Relaxed structures: Pnma PdGe(101) on P63/mmc Ru(10-10)

2 cells of PdGe(101) on 5 of Ru(10-10), with [010] along [2-423]; the film is strained by −0.5% and −3.7% in the plane and +2.1% along its normal. The learned potential PET-MAD placed the film on the substrate, for up to three pairs of terminations. DFT then relaxed up to 6 Å on each side of the interface, with the rest of the substrate held and the rest of the film rigid, and the same atoms of each slab alone.

The interface (24 Ge, 24 Pd and 50 Ru atoms), relaxed in r2SCAN+rVV10:
98
Lattice="-5.3983 4.2669 0 -2.6992 -8.5338 0 0 0 38.4" pbc="T T F"
Ru -5.397 -5.338 7.534
Ru -2.698 -5.338 7.534
Ru -5.397 -1.071 7.534
Ru -2.698 -1.071 7.534
Ru -5.397 3.196 7.534
Ru -6.746 -3.204 8.196
Ru -4.047 -3.204 8.196
Ru -1.348 -3.204 8.196
Ru -4.047 1.063 8.196
Ru -1.348 1.063 8.196
Ru -4.05 -5.335 9.719
Ru -6.749 -1.068 9.719
Ru -4.05 -1.068 9.719
Ru -1.35 -1.068 9.719
Ru -4.05 3.199 9.719
Ru -2.699 -7.469 10.489
Ru -5.399 -3.202 10.489
Ru -2.699 -3.202 10.489
Ru -5.399 1.065 10.489
Ru -2.699 1.065 10.489
Ru -5.399 -5.334 12.073
Ru -2.7 -5.334 12.073
Ru -5.399 -1.067 12.073
Ru -2.7 -1.067 12.073
Ru -5.399 3.2 12.073
Ru -6.748 -3.195 12.83
Ru -4.048 -3.198 12.842
Ru -1.351 -3.203 12.836
Ru -4.05 1.066 12.834
Ru -1.351 1.067 12.831
Ru -4.044 -5.333 14.422
Ru -6.752 -1.063 14.445
Ru -4.062 -1.056 14.43
Ru -1.336 -1.073 14.423
Ru -4.064 3.21 14.416
Ru -2.704 1.066 15.136
Ru -2.704 -7.459 15.17
Ru -5.391 -3.191 15.164
Ru -2.706 -3.186 15.174
Ru -5.402 1.066 15.189
Ru -5.39 -5.379 16.66
Ru -2.689 -5.308 16.704
Ru -5.414 -1.058 16.729
Ru -2.702 -1.017 16.691
Ru -5.406 3.204 16.705
Ru -6.717 -3.25 17.421
Ru -4.046 -3.161 17.444
Ru -4.073 1.074 17.449
Ru -1.343 1.058 17.422
Ru -1.37 -3.164 17.486
Ge -5.243 -4.657 19.019
Ge -2.587 -6.451 19.136
Ge -2.862 -1.634 19.146
Ge -5.52 0.287 19.435
Pd -2.751 -4.105 19.834
Pd -5.391 -2.172 19.782
Pd -1.233 0.01 19.956
Pd -3.987 2.177 19.985
Pd -3.808 -0.354 21.377
Pd -1.09 -2.421 21.465
Pd -2.443 -6.572 21.58
Pd -5.091 -4.531 21.554
Ge -2.238 1.513 21.672
Ge -4.909 3.728 21.709
Ge -2.662 -4.183 22.335
Ge -5.376 -2.12 22.283
Ge -2.648 -1.588 23.266
Ge -5.321 0.531 23.251
Ge -5.83 -5.28 23.937
Ge -3.123 -7.412 23.952
Pd -2.915 0.792 24.145
Pd -5.618 2.927 24.148
Pd -4.24 -3.426 24.169
Pd -6.909 -1.297 24.159
Pd -4.033 -5.862 25.779
Pd -6.732 -3.728 25.779
Pd -2.658 -1.554 25.805
Pd -5.358 0.579 25.805
Ge -2.443 -4.009 26.017
Ge -5.143 -1.876 26.017
Ge -2.93 0.848 26.656
Ge -5.629 2.982 26.656
Ge -2.889 -7.184 27.622
Ge -5.588 -5.05 27.622
Ge -3.357 -2.312 28.293
Ge -6.057 -0.178 28.293
Pd -3.176 -4.8 28.405
Pd -5.876 -2.666 28.405
Pd -1.768 -0.439 28.471
Pd -4.467 1.695 28.471
Pd -1.609 -2.919 29.98
Pd -4.308 -0.786 29.98
Pd -2.877 -7.125 30.088
Pd -5.576 -4.991 30.088
Ge -2.686 1.056 30.441
Ge -5.386 3.189 30.441
Ge -3.141 -4.683 30.918
Ge -5.84 -2.549 30.918

The strained slab of Pnma PdGe(101) alone (24 Ge and 24 Pd atoms), relaxed in r2SCAN+rVV10:
48
Lattice="-5.3983 4.2669 0 -2.6992 -8.5338 0 0 0 25.6" pbc="T T F"
Ge -2.275 -6.651 6.871
Ge -5.153 -4.677 6.882
Ge -2.771 -1.712 7.262
Ge -5.659 0.248 7.358
Pd -2.802 -4.188 7.671
Pd -5.215 -2.239 7.654
Pd -1.196 0.104 7.735
Pd -4.034 2.138 7.748
Pd -1.09 -2.403 9.268
Pd -3.784 -0.285 9.259
Pd -2.402 -6.576 9.385
Pd -5.127 -4.48 9.437
Ge -2.221 1.584 9.429
Ge -4.911 3.725 9.456
Ge -2.671 -4.184 10.15
Ge -5.365 -2.063 10.131
Ge -2.637 -1.574 11.101
Ge -5.333 0.562 11.098
Ge -3.138 -7.387 11.756
Ge -5.835 -5.258 11.769
Pd -4.236 -3.395 12.019
Pd -6.924 -1.274 12.011
Pd -2.916 0.821 11.975
Pd -5.614 2.957 11.979
Pd -4.044 -5.836 13.606
Pd -6.743 -3.702 13.606
Pd -2.669 -1.529 13.632
Pd -5.368 0.605 13.632
Ge -2.454 -3.984 13.844
Ge -5.153 -1.85 13.844
Ge -2.94 0.874 14.483
Ge -5.639 3.008 14.483
Ge -2.9 -7.158 15.45
Ge -5.599 -5.024 15.45
Ge -3.368 -2.286 16.12
Ge -6.067 -0.152 16.12
Pd -3.187 -4.774 16.231
Pd -5.886 -2.641 16.231
Pd -1.778 -0.413 16.299
Pd -4.477 1.72 16.299
Pd -1.62 -2.893 17.807
Pd -4.319 -0.76 17.807
Pd -2.888 -7.099 17.915
Pd -5.587 -4.965 17.915
Ge -2.697 1.082 18.268
Ge -5.396 3.215 18.268
Ge -3.151 -4.657 18.745
Ge -5.85 -2.524 18.745

The interface (24 Ge, 24 Pd and 50 Ru atoms), relaxed in r2SCAN+rVV10:
98
Lattice="-5.3983 4.2669 0 -2.6992 -8.5338 0 0 0 38.4" pbc="T T F"
Ru -5.397 -5.338 7.586
Ru -2.698 -5.338 7.586
Ru -5.397 -1.071 7.586
Ru -2.698 -1.071 7.586
Ru -5.397 3.196 7.586
Ru -6.746 -3.204 8.248
Ru -4.047 -3.204 8.248
Ru -1.348 -3.204 8.248
Ru -4.047 1.063 8.248
Ru -1.348 1.063 8.248
Ru -4.05 -5.335 9.771
Ru -6.749 -1.068 9.771
Ru -4.05 -1.068 9.771
Ru -1.35 -1.068 9.771
Ru -4.05 3.199 9.771
Ru -2.699 -7.469 10.541
Ru -5.399 -3.202 10.541
Ru -2.699 -3.202 10.541
Ru -5.399 1.065 10.541
Ru -2.699 1.065 10.541
Ru -5.399 -5.334 12.126
Ru -2.7 -5.334 12.126
Ru -5.399 -1.067 12.126
Ru -2.7 -1.067 12.126
Ru -5.399 3.2 12.126
Ru -6.753 -3.197 12.892
Ru -4.042 -3.195 12.897
Ru -1.353 -3.193 12.884
Ru -4.051 1.066 12.893
Ru -1.35 1.065 12.886
Ru -4.048 -5.332 14.465
Ru -6.763 -1.067 14.462
Ru -4.042 -1.062 14.48
Ru -1.354 -1.049 14.498
Ru -4.065 3.206 14.456
Ru -2.704 -7.466 15.25
Ru -5.394 -3.194 15.215
Ru -5.425 1.071 15.204
Ru -2.689 1.073 15.237
Ru -2.678 -3.191 15.254
Ru -5.415 -5.312 16.692
Ru -2.698 -5.324 16.737
Ru -5.399 -1.065 16.682
Ru -2.659 -1.047 16.801
Ru -5.411 3.199 16.771
Ru -4.073 1.093 17.399
Ru -6.722 -3.162 17.519
Ru -4.024 -3.203 17.511
Ru -4.063 -7.41 17.6
Ru -1.35 -3.208 17.615
Ge -4.71 -5.278 19.051
Ge -5.086 -0.486 19.098
Pd -1.121 -1.098 19.382
Pd -2.155 -5.297 19.484
Ge -7.755 -3.491 19.716
Pd -3.399 1.26 19.819
Pd -5.282 -2.871 19.86
Ge -2.738 -2.925 19.933
Ge -5.27 1.845 21.252
Ge -2.571 -0.355 21.367
Ge -3.049 -6.032 21.82
Ge -5.733 -3.984 22.005
Pd -1.494 -4.159 22.131
Pd -0.17 -0.029 22.16
Pd -4.022 -2.178 22.252
Pd -2.773 2.137 22.285
Pd -3.924 -4.599 23.831
Pd -6.673 -2.411 23.776
Pd -5.285 1.878 23.806
Ge -5.079 -0.582 23.933
Pd -2.569 -0.282 23.874
Ge -2.346 -2.749 24.055
Ge -0.14 -0.009 24.692
Ge -2.839 2.125 24.692
Ge -2.813 -5.908 25.653
Ge -5.512 -3.774 25.653
Ge -3.287 -1.044 26.296
Ge -5.986 1.09 26.296
Pd -3.086 -3.509 26.473
Pd -5.785 -1.375 26.473
Pd -1.699 0.806 26.516
Pd -4.399 2.94 26.516
Pd -2.832 -5.882 28.128
Pd -5.531 -3.748 28.128
Pd -1.504 -1.637 28.101
Pd -4.203 0.497 28.101
Ge -5.285 -6.174 28.437
Ge -7.984 -4.041 28.437
Ge -3.056 -3.435 29
Ge -5.755 -1.302 29
Ge -3.043 -0.832 30.121
Ge -5.742 1.301 30.121
Pd -1.928 -4.783 30.665
Pd -4.627 -2.65 30.665
Pd -0.595 -0.517 30.656
Pd -3.294 1.617 30.656
Ge -3.534 -6.586 30.836
Ge -6.234 -4.453 30.836

The strained slab of Pnma PdGe(101) alone (24 Ge and 24 Pd atoms), relaxed in r2SCAN+rVV10:
48
Lattice="-5.3983 4.2669 0 -2.6992 -8.5338 0 0 0 25.6" pbc="T T F"
Ge -7.584 -3.583 7.305
Ge -4.803 -5.592 7.433
Pd -2.307 -5.403 7.434
Pd -5.169 -3.129 7.431
Pd -1.055 -1.128 7.38
Pd -3.688 1.099 7.417
Ge -2.658 -2.942 7.989
Ge -5.284 -0.705 8.014
Ge -2.576 -0.29 9.077
Ge -5.284 1.867 9.086
Ge -3.031 -6.084 9.699
Ge -5.756 -3.935 9.7
Pd -1.466 -4.197 10.002
Pd -4.123 -2.107 10
Pd -0.117 0.016 9.986
Pd -2.799 2.161 9.988
Pd -3.941 -4.533 11.602
Pd -6.647 -2.388 11.6
Pd -2.564 -0.203 11.631
Pd -5.254 1.922 11.635
Ge -2.357 -2.666 11.83
Ge -5.057 -0.542 11.808
Ge -0.136 0.047 12.469
Ge -2.835 2.18 12.469
Ge -2.809 -5.853 13.431
Ge -5.508 -3.719 13.431
Ge -3.282 -0.989 14.074
Ge -5.982 1.145 14.074
Pd -3.082 -3.454 14.251
Pd -5.781 -1.32 14.251
Pd -1.695 0.861 14.293
Pd -4.394 2.995 14.293
Pd -2.828 -5.827 15.905
Pd -5.527 -3.693 15.905
Pd -1.5 -1.582 15.878
Pd -4.199 0.552 15.878
Ge -5.281 -6.119 16.214
Ge -7.98 -3.986 16.214
Ge -3.052 -3.38 16.778
Ge -5.751 -1.247 16.778
Ge -3.039 -0.777 17.898
Ge -5.738 1.357 17.898
Pd -1.924 -4.728 18.443
Pd -4.623 -2.595 18.443
Pd -0.591 -0.461 18.433
Pd -3.29 1.672 18.433
Ge -3.53 -6.531 18.614
Ge -6.229 -4.398 18.614
